Relaxed structures: Sr0.5Ca0.5SnO3/Sr0.5Pb0.5ZrO3 on NdScO3(001)

Each layer is strained to the substrate's lattice, and an alloy is one ordered cell. In a superlattice, the layers' middles were held while the interfaces relaxed.

Bulk Sr0.5Ca0.5SnO3, strained in its (001) plane, started from a⁻a⁻c⁺ tilts (Sr0.5Ca0.5SnO3), relaxed in r2SCAN:
{"group": "P2_1/m", "cell": {"a": 5.683, "b": 7.986, "c": 5.683, "beta": 90.0}, "sites": [["Ca", "2e", 0.0086, 0.25, 0.5406], ["O", "2e", 0.0749, 0.75, 0.0427], ["O", "2e", 0.406, 0.75, 0.5087], ["O", "4f", 0.2046, 0.0507, 0.2947], ["O", "4f", 0.2909, 0.0374, 0.7898], ["Sn", "2a", 0, 0, 0], ["Sn", "2d", 0.5, 0, 0.5], ["Sr", "2e", 0.4938, 0.25, 0.0357]]}

Bulk Sr0.5Ca0.5SnO3, strained in its (001) plane, started from a⁻a⁻c⁻ tilts (Sr0.5Ca0.5SnO3), relaxed in r2SCAN:
{"group": "P2/c", "cell": {"a": 5.683, "b": 5.683, "c": 7.984, "beta": 90.01}, "sites": [["Ca", "2e", 0, 0.0188, 0.25], ["O", "2e", 0, 0.3984, 0.75], ["O", "2f", 0.5, 0.0828, 0.75], ["O", "4g", 0.2459, 0.2466, 0.4479], ["O", "4g", 0.2461, 0.2468, 0.052], ["Sn", "2c", 0, 0.5, 0], ["Sn", "2d", 0.5, 0, 0], ["Sr", "2f", 0.5, 0.4897, 0.25]]}

Bulk Sr0.5Pb0.5ZrO3, strained in its (001) plane, started from a⁻a⁻c⁺ tilts (Sr0.5Pb0.5ZrO3), relaxed in r2SCAN:
{"group": "P2_1/m", "cell": {"a": 5.683, "b": 8.43, "c": 5.683, "beta": 90.0}, "sites": [["O", "2e", 0.0565, 0.75, 0.0164], ["O", "2e", 0.4407, 0.75, 0.5048], ["O", "4f", 0.2027, 0.0363, 0.2975], ["O", "4f", 0.3053, 0.0228, 0.8048], ["Pb", "2e", 0.0038, 0.75, 0.4809], ["Sr", "2e", 0.495, 0.25, 0.0249], ["Zr", "2a", 0, 0, 0], ["Zr", "2d", 0.5, 0, 0.5]]}

Bulk Sr0.5Pb0.5ZrO3, strained in its (001) plane, started from a⁻a⁻c⁻ tilts (Sr0.5Pb0.5ZrO3), relaxed in r2SCAN:
{"group": "P2/c", "cell": {"a": 5.683, "b": 5.683, "c": 8.465, "beta": 90.31}, "sites": [["O", "2e", 0, 0.0312, 0.25], ["O", "2f", 0.5, 0.4626, 0.25], ["O", "4g", 0.1883, 0.3121, 0.5122], ["O", "4g", 0.3071, 0.193, 0.9858], ["Pb", "2f", 0.5, 0.0142, 0.25], ["Sr", "2e", 0, 0.496, 0.25], ["Zr", "2a", 0, 0, 0], ["Zr", "2b", 0.5, 0.5, 0]]}

A superlattice of the two layers (6 Ca, 72 O, 6 Pb, 11 Sn, 12 Sr and 13 Zr atoms), relaxed in r2SCAN:
120
Lattice="5.683 0 0 0 5.683 0 0 0 49.3584" pbc="T T T"
O 4.056 1.169 0.197
O 4.549 3.997 0.368
O 0.411 0.238 1.991
Ca 5.668 2.606 2.022
O 2.35 2.872 2.005
Sr 2.881 5.509 1.978
O 4.524 4.009 3.583
O 4.03 1.198 3.695
Sn 0.001 0.001 3.988
Sn 2.844 2.849 3.998
O 1.658 4.498 4.284
O 1.156 1.684 4.392
Sr 2.806 0.205 5.987
O 3.376 2.794 5.991
Ca 0.048 3.073 5.992
O 5.258 5.44 5.988
O 1.163 1.675 7.581
O 1.653 4.488 7.687
Sn 0 0 7.986
Sn 2.841 2.841 7.986
O 4.03 1.195 8.285
O 4.52 4.008 8.391
O 0.426 0.243 9.982
Ca 5.634 2.611 9.982
O 2.307 2.891 9.982
Sr 2.877 5.48 9.982
O 4.52 4.008 11.574
O 4.03 1.195 11.68
Sn 0 0 11.979
Sn 2.841 2.841 11.979
O 1.653 4.488 12.278
O 1.163 1.675 12.384
Sr 2.806 0.203 13.975
O 3.376 2.792 13.975
Ca 0.049 3.072 13.975
O 5.257 5.44 13.975
O 1.161 1.673 15.573
O 1.654 4.486 15.679
Sn 2.841 2.838 15.977
Sn 5.682 5.679 15.978
O 4.027 1.189 16.278
O 4.521 4.003 16.383
O 0.421 0.236 17.981
Ca 5.635 2.605 17.977
O 2.31 2.883 17.979
Sr 2.876 5.473 17.985
O 4.527 3.989 19.581
O 4.023 1.177 19.696
Sn 2.838 2.829 19.982
Sn 5.681 5.673 19.985
O 1.653 4.478 20.285
O 1.16 1.666 20.389
Ca 0.01 3.069 21.945
Sr 2.806 0.177 22.006
O 3.333 2.811 21.985
O 5.301 5.454 21.991
O 1.108 1.747 23.607
O 1.704 4.566 23.85
Zr 2.841 2.849 24.037
Zr 5.681 0.044 24.053
O 3.92 1.104 24.282
O 4.536 4.001 24.341
Pb 0.004 2.774 26.137
O 0.337 0.113 26.156
O 2.498 2.874 26.154
Sr 2.876 5.527 26.177
O 4.521 4.009 27.948
O 3.95 1.117 28.081
Zr 0.003 0.011 28.272
Zr 2.838 2.842 28.269
O 1.729 4.574 28.464
O 1.157 1.692 28.595
Sr 2.811 0.141 30.384
O 3.179 2.821 30.384
Pb 5.662 2.95 30.387
O 5.363 5.593 30.384
O 1.152 1.691 32.192
O 1.735 4.574 32.307
Zr 0 0 32.499
Zr 2.841 2.841 32.499
O 3.948 1.109 32.69
O 4.531 3.992 32.805
O 0.321 0.093 34.606
Pb 0.022 2.733 34.606
O 2.504 2.869 34.606
Sr 2.87 5.542 34.606
O 4.531 3.992 36.407
O 3.948 1.109 36.522
Zr 0 0 36.714
Zr 2.841 2.841 36.714
O 1.735 4.574 36.905
O 1.152 1.691 37.02
Sr 2.813 0.141 38.821
O 3.179 2.814 38.821
Pb 5.661 2.95 38.821
O 5.362 5.59 38.821
O 1.152 1.687 40.621
O 1.734 4.571 40.738
Zr 2.841 2.838 40.928
Zr 0 5.681 40.931
O 3.948 1.106 41.12
O 4.531 3.989 41.236
O 0.32 0.09 43.042
Pb 0.021 2.728 43.036
O 2.501 2.858 43.033
Sr 2.869 5.536 43.035
O 4.524 3.99 44.822
O 3.949 1.101 44.948
Zr 2.845 2.835 45.138
Zr 5.679 5.671 45.148
O 1.729 4.561 45.33
O 1.157 1.675 45.459
Sr 2.801 0.145 47.226
O 3.184 2.809 47.236
Pb 0.005 2.917 47.272
O 5.337 5.573 47.257
O 1.2 1.612 49.013
O 1.695 4.529 49.081
Zr 2.849 2.831 49.33
Sn 0.008 5.649 49.319
